Relaxed structures: Pmmn CuTe(001) on P-4m2 Ga2AsP(100) [zincblende (110)]

5 cells of CuTe(001) on 3 of Ga2AsP(100), with [010] along [010]; the film is strained by +4.4% and −1.8% in the plane and −1.5% along its normal. The learned potential PET-MAD placed the film on the substrate, for up to three pairs of terminations. DFT then relaxed up to 6 Å on each side of the interface, with the rest of the substrate held and the rest of the film rigid, and the same atoms of each slab alone.

The interface (18 As, 20 Cu, 36 Ga, 18 P and 20 Te atoms), relaxed in r2SCAN+rVV10:
112
Lattice="3.9122 0 0 0 16.6834 0 0 0 50.4" pbc="T T F"
As 0 0.17 7.612
As 0 5.731 7.612
As 0 11.292 7.612
Ga 1.956 4.547 8.348
Ga 1.956 10.108 8.348
Ga 1.956 15.67 8.348
Ga 0.007 1.435 9.734
Ga 0.007 6.996 9.734
Ga 0.007 12.557 9.734
P 1.962 2.784 9.881
P 1.962 8.345 9.881
P 1.962 13.906 9.881
As 0.004 0.038 11.773
Ga 1.96 4.15 11.831
As 0.004 5.599 11.773
Ga 1.96 9.711 11.831
As 0.004 11.16 11.773
Ga 1.96 15.273 11.831
Ga 0 1.439 13.759
P 1.956 2.781 13.759
Ga 0 7 13.759
P 1.956 8.342 13.759
Ga 0 12.561 13.759
P 1.956 13.903 13.759
As 0 0 15.715
Ga 1.956 4.122 15.715
As 0 5.561 15.715
Ga 1.956 9.683 15.715
As 0 11.122 15.715
Ga 1.956 15.244 15.715
Ga 0 1.439 17.671
P 1.956 2.781 17.671
Ga 0 7 17.671
P 1.956 8.342 17.671
Ga 0 12.561 17.671
P 1.956 13.903 17.671
As 0 0 19.627
Ga 1.956 4.122 19.627
As 0 5.561 19.627
Ga 1.956 9.683 19.627
As 0 11.122 19.627
Ga 1.956 15.244 19.627
Ga 0 1.439 21.583
P 1.956 2.781 21.583
Ga 0 7 21.583
P 1.956 8.342 21.583
Ga 0 12.561 21.583
P 1.956 13.903 21.583
As 0 0 23.539
Ga 1.956 4.122 23.539
As 0 5.561 23.539
Ga 1.956 9.683 23.539
As 0 11.122 23.539
Ga 1.956 15.244 23.539
Ga 3.911 1.46 25.469
P 1.955 2.792 25.483
Ga 3.911 6.998 25.508
P 1.955 8.356 25.506
Ga 3.911 12.55 25.502
P 1.955 13.891 25.469
Ga 1.954 15.235 27.412
As 3.91 16.655 27.392
Ga 1.954 4.069 27.489
As 3.911 5.509 27.475
Ga 1.954 9.69 27.488
As 3.91 11.137 27.509
Ga 3.91 1.657 29.082
Ga 3.909 7.29 29.086
Ga 3.91 12.972 29.095
P 1.954 2.844 29.506
P 1.954 8.476 29.5
P 1.954 14.169 29.492
Te 3.905 16.647 32.114
Te 3.905 6.475 32.236
Te 3.905 9.795 32.272
Te 3.906 12.875 32.303
Te 3.906 3.41 32.364
Cu 1.949 16.592 33.79
Cu 1.949 6.646 33.911
Cu 1.95 3.326 34.047
Cu 1.949 9.679 33.968
Cu 1.949 13.055 33.951
Cu 3.905 14.866 34.09
Cu 3.905 1.57 34.251
Cu 3.905 8.187 34.447
Cu 3.906 11.276 34.447
Cu 3.906 4.992 34.49
Te 1.949 14.858 35.809
Te 1.949 1.508 35.938
Te 1.95 4.989 36.134
Te 1.949 8.114 36.131
Te 1.95 11.473 36.076
Te 3.906 3.182 39.225
Te 3.906 6.519 39.225
Te 3.906 9.856 39.225
Te 3.906 13.192 39.225
Te 3.906 16.529 39.225
Cu 1.952 3.186 40.919
Cu 1.952 6.523 40.919
Cu 1.952 9.859 40.919
Cu 1.952 13.196 40.919
Cu 1.952 16.533 40.919
Cu 3.905 1.513 41.301
Cu 3.905 4.85 41.301
Cu 3.905 8.187 41.301
Cu 3.905 11.523 41.301
Cu 3.905 14.86 41.301
Te 1.948 1.512 43.005
Te 1.948 4.849 43.005
Te 1.948 8.186 43.005
Te 1.948 11.522 43.005
Te 1.948 14.859 43.005

The strained slab of Pmmn CuTe(001) alone (20 Cu and 20 Te atoms), relaxed in r2SCAN+rVV10:
40
Lattice="3.9122 0 0 0 16.6834 0 0 0 24" pbc="T T F"
Te 3.904 3.185 6.662
Te 3.904 6.526 6.657
Te 3.904 9.859 6.657
Te 3.904 13.192 6.657
Te 3.904 16.535 6.662
Cu 1.948 6.525 8.348
Cu 1.947 9.859 8.348
Cu 1.948 13.193 8.348
Cu 1.948 3.19 8.354
Cu 1.947 16.529 8.354
Cu 3.904 1.518 8.739
Cu 3.904 4.86 8.737
Cu 3.903 8.192 8.738
Cu 3.904 11.527 8.737
Cu 3.904 14.86 8.735
Te 1.948 1.519 10.422
Te 1.948 4.858 10.422
Te 1.947 8.194 10.422
Te 1.948 11.525 10.421
Te 1.948 14.861 10.421
Te 3.906 3.19 13.546
Te 3.906 6.527 13.546
Te 3.906 9.864 13.546
Te 3.906 13.2 13.546
Te 3.906 16.537 13.546
Cu 1.952 3.194 15.24
Cu 1.952 6.53 15.24
Cu 1.952 9.867 15.24
Cu 1.952 13.204 15.24
Cu 1.952 16.541 15.24
Cu 3.905 1.521 15.622
Cu 3.905 4.858 15.622
Cu 3.905 8.194 15.622
Cu 3.905 11.531 15.622
Cu 3.905 14.868 15.622
Te 1.948 1.52 17.327
Te 1.948 4.857 17.327
Te 1.948 8.194 17.327
Te 1.948 11.53 17.327
Te 1.948 14.867 17.327

The interface (18 As, 20 Cu, 36 Ga, 18 P and 20 Te atoms), relaxed in r2SCAN+rVV10:
112
Lattice="3.9122 0 0 0 16.6834 0 0 0 50.4" pbc="T T F"
P 1.956 2.947 7.427
P 1.956 8.508 7.427
P 1.956 14.069 7.427
Ga 3.911 1.808 7.968
Ga 3.911 7.369 7.968
Ga 3.911 12.93 7.968
Ga 1.962 4.116 9.495
As 0.005 5.553 9.538
Ga 1.962 9.678 9.495
As 0.005 11.114 9.538
Ga 1.962 15.239 9.495
As 0.005 16.675 9.538
Ga 0.002 1.444 11.509
P 1.958 2.796 11.495
Ga 0.002 7.005 11.509
P 1.958 8.357 11.495
Ga 0.002 12.566 11.509
P 1.958 13.918 11.495
As 0 0 13.456
Ga 1.956 4.122 13.456
As 0 5.561 13.456
Ga 1.956 9.683 13.456
As 0 11.122 13.456
Ga 1.956 15.244 13.456
Ga 0 1.439 15.412
P 1.956 2.781 15.412
Ga 0 7 15.412
P 1.956 8.342 15.412
Ga 0 12.561 15.412
P 1.956 13.903 15.412
As 0 0 17.369
Ga 1.956 4.122 17.369
As 0 5.561 17.369
Ga 1.956 9.683 17.369
As 0 11.122 17.369
Ga 1.956 15.244 17.369
Ga 0 1.439 19.325
P 1.956 2.781 19.325
Ga 0 7 19.325
P 1.956 8.342 19.325
Ga 0 12.561 19.325
P 1.956 13.903 19.325
As 0 0 21.281
Ga 1.956 4.122 21.281
As 0 5.561 21.281
Ga 1.956 9.683 21.281
As 0 11.122 21.281
Ga 1.956 15.244 21.281
Ga 0 1.439 23.237
P 1.956 2.781 23.237
Ga 0 7 23.237
P 1.956 8.342 23.237
Ga 0 12.561 23.237
P 1.956 13.903 23.237
As 3.911 0.03 25.22
Ga 1.954 4.136 25.174
As 3.91 5.589 25.23
Ga 1.954 9.696 25.164
As 3.91 11.14 25.211
Ga 1.954 15.267 25.16
P 1.952 2.769 27.135
P 1.951 8.342 27.126
P 1.951 13.887 27.1
Ga 3.908 12.545 27.226
Ga 3.908 1.418 27.256
Ga 3.908 6.99 27.261
Ga 1.951 10.109 28.645
Ga 1.95 4.517 28.68
Ga 1.95 15.614 28.653
As 3.906 0.13 29.357
As 3.906 5.726 29.377
As 3.907 11.314 29.358
Te 1.951 3.904 32.344
Te 1.951 7.365 32.348
Te 1.95 14.005 32.306
Te 1.951 0.7 32.428
Te 1.95 10.576 32.444
Cu 3.907 4.008 34.027
Cu 3.907 7.266 34.036
Cu 3.907 14.003 33.994
Cu 3.907 0.648 34.112
Cu 3.907 10.64 34.124
Cu 1.951 5.65 34.414
Cu 1.951 12.358 34.42
Cu 1.951 15.639 34.434
Cu 1.951 2.338 34.502
Cu 1.951 8.913 34.501
Te 3.907 5.625 36.122
Te 3.907 12.358 36.115
Te 3.907 15.628 36.128
Te 3.907 2.354 36.166
Te 3.907 8.942 36.167
Te 1.95 0.639 39.331
Te 1.95 3.976 39.331
Te 1.95 7.313 39.331
Te 1.95 10.649 39.331
Te 1.95 13.986 39.331
Cu 3.909 0.643 41.024
Cu 3.909 3.98 41.024
Cu 3.909 7.316 41.024
Cu 3.909 10.653 41.024
Cu 3.909 13.99 41.024
Cu 1.95 2.307 41.407
Cu 1.95 5.644 41.407
Cu 1.95 8.98 41.407
Cu 1.95 12.317 41.407
Cu 1.95 15.654 41.407
Te 3.905 2.306 43.111
Te 3.905 5.643 43.111
Te 3.905 8.979 43.111
Te 3.905 12.316 43.111
Te 3.905 15.653 43.111
